Relaxed structures: Pnma SnS(100) on P-4m2 Ga2AsP(100) [zincblende (110)]

5 cells of SnS(100) on 4 of Ga2AsP(100), with [010] along [010]; the film is strained by +0.5% and −1.3% in the plane and +0.4% along its normal. The learned potential PET-MAD placed the film on the substrate, for up to three pairs of terminations. DFT then relaxed up to 6 Å on each side of the interface, with the rest of the substrate held and the rest of the film rigid, and the same atoms of each slab alone.

The strained slab of Pnma SnS(100) alone (40 S and 40 Sn atoms), relaxed in r2SCAN+rVV10:
80
Lattice="3.9122 0 0 0 22.2446 0 0 0 33.6" pbc="T T F"
Sn 1.924 1.337 6.923
Sn 1.924 5.785 6.923
Sn 1.924 10.234 6.923
Sn 1.924 14.683 6.923
Sn 1.924 19.132 6.923
S 3.88 3.079 7.29
S 3.88 7.528 7.29
S 3.88 11.977 7.29
S 3.88 16.426 7.29
S 3.88 20.875 7.29
S 1.923 0.864 9.48
S 1.923 5.313 9.48
S 1.923 9.762 9.48
S 1.923 14.211 9.48
S 1.923 18.66 9.48
Sn 3.879 3.569 9.851
Sn 3.879 8.018 9.851
Sn 3.879 12.467 9.851
Sn 3.879 16.916 9.851
Sn 3.879 21.365 9.851
Sn 1.925 2.497 12.525
Sn 1.925 6.946 12.525
Sn 1.925 11.395 12.525
Sn 1.925 15.844 12.525
Sn 1.925 20.293 12.525
S 3.878 0.772 12.874
S 3.878 5.221 12.874
S 3.878 9.67 12.874
S 3.878 14.119 12.874
S 3.878 18.567 12.874
S 1.923 2.999 15.121
S 1.923 7.448 15.121
S 1.923 11.897 15.121
S 1.923 16.346 15.121
S 1.923 20.795 15.121
Sn 3.879 0.277 15.47
Sn 3.879 4.726 15.47
Sn 3.879 9.175 15.47
Sn 3.879 13.624 15.47
Sn 3.879 18.073 15.47
Sn 1.919 1.385 18.13
Sn 1.919 5.834 18.13
Sn 1.919 10.283 18.13
Sn 1.919 14.731 18.13
Sn 1.919 19.18 18.13
S 3.879 3.108 18.485
S 3.879 7.557 18.485
S 3.879 12.006 18.485
S 3.879 16.455 18.485
S 3.879 20.904 18.485
S 1.922 0.88 20.721
S 1.922 5.329 20.721
S 1.922 9.778 20.721
S 1.922 14.226 20.721
S 1.922 18.675 20.721
Sn 3.878 3.605 21.078
Sn 3.878 8.054 21.078
Sn 3.878 12.503 21.078
Sn 3.878 16.951 21.078
Sn 3.878 21.4 21.078
Sn 1.919 2.544 23.772
Sn 1.919 6.993 23.772
Sn 1.919 11.442 23.772
Sn 1.919 15.89 23.772
Sn 1.919 20.339 23.772
S 3.874 0.804 24.122
S 3.874 5.253 24.122
S 3.874 9.702 24.122
S 3.874 14.151 24.122
S 3.874 18.6 24.122
S 1.92 3.04 26.325
S 1.92 7.488 26.325
S 1.92 11.937 26.325
S 1.92 16.386 26.325
S 1.92 20.835 26.325
Sn 3.876 0.337 26.69
Sn 3.876 4.786 26.69
Sn 3.876 9.235 26.69
Sn 3.876 13.684 26.69
Sn 3.876 18.133 26.69

The interface (24 As, 48 Ga, 24 P, 40 S and 40 Sn atoms), relaxed in r2SCAN+rVV10:
176
Lattice="3.9122 0 0 0 22.2446 0 0 0 60.48" pbc="T T F"
P 1.956 2.947 7.876
P 1.956 8.508 7.876
P 1.956 14.069 7.876
P 1.956 19.631 7.876
Ga 3.911 1.808 8.417
Ga 3.911 7.369 8.417
Ga 3.911 12.93 8.417
Ga 3.911 18.491 8.417
Ga 1.962 4.116 9.943
Ga 1.962 9.678 9.943
Ga 1.962 15.239 9.943
Ga 1.962 20.8 9.943
As 0.005 5.553 9.987
As 0.005 11.114 9.987
As 0.005 16.675 9.987
As 0.005 22.236 9.987
P 1.958 2.796 11.944
P 1.958 8.357 11.944
P 1.958 13.918 11.944
P 1.958 19.48 11.944
Ga 0.002 1.444 11.958
Ga 0.002 7.005 11.958
Ga 0.002 12.566 11.958
Ga 0.002 18.127 11.958
As 0 0 13.905
Ga 1.956 4.122 13.905
As 0 5.561 13.905
Ga 1.956 9.683 13.905
As 0 11.122 13.905
Ga 1.956 15.244 13.905
As 0 16.683 13.905
Ga 1.956 20.805 13.905
Ga 0 1.439 15.861
P 1.956 2.781 15.861
Ga 0 7 15.861
P 1.956 8.342 15.861
Ga 0 12.561 15.861
P 1.956 13.903 15.861
Ga 0 18.122 15.861
P 1.956 19.464 15.861
As 0 0 17.817
Ga 1.956 4.122 17.817
As 0 5.561 17.817
Ga 1.956 9.683 17.817
As 0 11.122 17.817
Ga 1.956 15.244 17.817
As 0 16.683 17.817
Ga 1.956 20.805 17.817
Ga 0 1.439 19.773
P 1.956 2.781 19.773
Ga 0 7 19.773
P 1.956 8.342 19.773
Ga 0 12.561 19.773
P 1.956 13.903 19.773
Ga 0 18.122 19.773
P 1.956 19.464 19.773
As 0 0 21.729
Ga 1.956 4.122 21.729
As 0 5.561 21.729
Ga 1.956 9.683 21.729
As 0 11.122 21.729
Ga 1.956 15.244 21.729
As 0 16.683 21.729
Ga 1.956 20.805 21.729
Ga 0 1.439 23.686
P 1.956 2.781 23.686
Ga 0 7 23.686
P 1.956 8.342 23.686
Ga 0 12.561 23.686
P 1.956 13.903 23.686
Ga 0 18.122 23.686
P 1.956 19.464 23.686
Ga 1.952 4.134 25.616
Ga 1.952 9.696 25.617
Ga 1.953 15.263 25.624
Ga 1.951 20.82 25.629
As 3.908 0.02 25.663
As 3.908 5.579 25.664
As 3.909 11.149 25.678
As 3.909 16.717 25.679
P 1.948 2.764 27.561
P 1.948 8.31 27.561
P 1.949 13.898 27.589
P 1.948 19.485 27.606
Ga 3.904 1.412 27.689
Ga 3.905 6.959 27.699
Ga 3.905 12.547 27.714
Ga 3.904 18.13 27.706
Ga 1.944 4.479 29.133
Ga 1.944 10.06 29.085
Ga 1.948 15.672 29.111
Ga 1.945 21.207 29.205
As 3.901 0.215 29.828
As 3.9 5.701 29.824
As 3.9 11.251 29.823
As 3.904 16.87 29.819
Sn 1.897 2.201 32.727
Sn 1.901 19.977 32.734
Sn 1.899 6.685 32.797
Sn 1.902 11.153 32.876
Sn 1.905 15.545 32.854
S 3.853 0.474 33.184
S 3.856 4.927 33.182
S 3.859 9.379 33.175
S 3.86 13.809 33.199
S 3.855 18.275 33.178
S 1.898 2.687 35.287
S 1.898 20.52 35.269
S 1.9 7.128 35.383
S 1.9 16.081 35.396
S 1.901 11.591 35.46
Sn 3.853 0.015 35.73
Sn 3.854 4.43 35.723
Sn 3.857 8.87 35.742
Sn 3.858 13.329 35.791
Sn 3.856 17.829 35.764
Sn 1.9 1.103 38.421
Sn 1.9 5.552 38.421
Sn 1.9 10.001 38.421
Sn 1.9 14.449 38.421
Sn 1.9 18.898 38.421
S 3.853 2.828 38.77
S 3.853 7.277 38.77
S 3.853 11.726 38.77
S 3.853 16.175 38.77
S 3.853 20.624 38.77
S 1.897 0.6 41.017
S 1.897 5.049 41.017
S 1.897 9.498 41.017
S 1.897 13.947 41.017
S 1.897 18.396 41.017
Sn 3.853 3.323 41.366
Sn 3.853 7.772 41.366
Sn 3.853 12.22 41.366
Sn 3.853 16.669 41.366
Sn 3.853 21.118 41.366
Sn 1.893 2.215 44.025
Sn 1.893 6.664 44.025
Sn 1.893 11.113 44.025
Sn 1.893 15.562 44.025
Sn 1.893 20.011 44.025
S 3.853 0.492 44.38
S 3.853 4.941 44.38
S 3.853 9.39 44.38
S 3.853 13.839 44.38
S 3.853 18.288 44.38
S 1.896 2.72 46.617
S 1.896 7.169 46.617
S 1.896 11.618 46.617
S 1.896 16.067 46.617
S 1.896 20.516 46.617
Sn 3.852 4.444 46.974
Sn 3.852 8.893 46.974
Sn 3.852 13.342 46.974
Sn 3.852 17.791 46.974
Sn 3.852 22.24 46.974
Sn 1.893 1.056 49.668
Sn 1.893 5.505 49.668
Sn 1.893 9.954 49.668
Sn 1.893 14.403 49.668
Sn 1.893 18.852 49.668
S 3.848 2.796 50.018
S 3.848 7.244 50.018
S 3.848 11.693 50.018
S 3.848 16.142 50.018
S 3.848 20.591 50.018
S 1.895 0.56 52.221
S 1.895 5.009 52.221
S 1.895 9.458 52.221
S 1.895 13.907 52.221
S 1.895 18.356 52.221
Sn 3.85 3.263 52.586
Sn 3.85 7.712 52.586
Sn 3.85 12.161 52.586
Sn 3.85 16.609 52.586
Sn 3.85 21.058 52.586
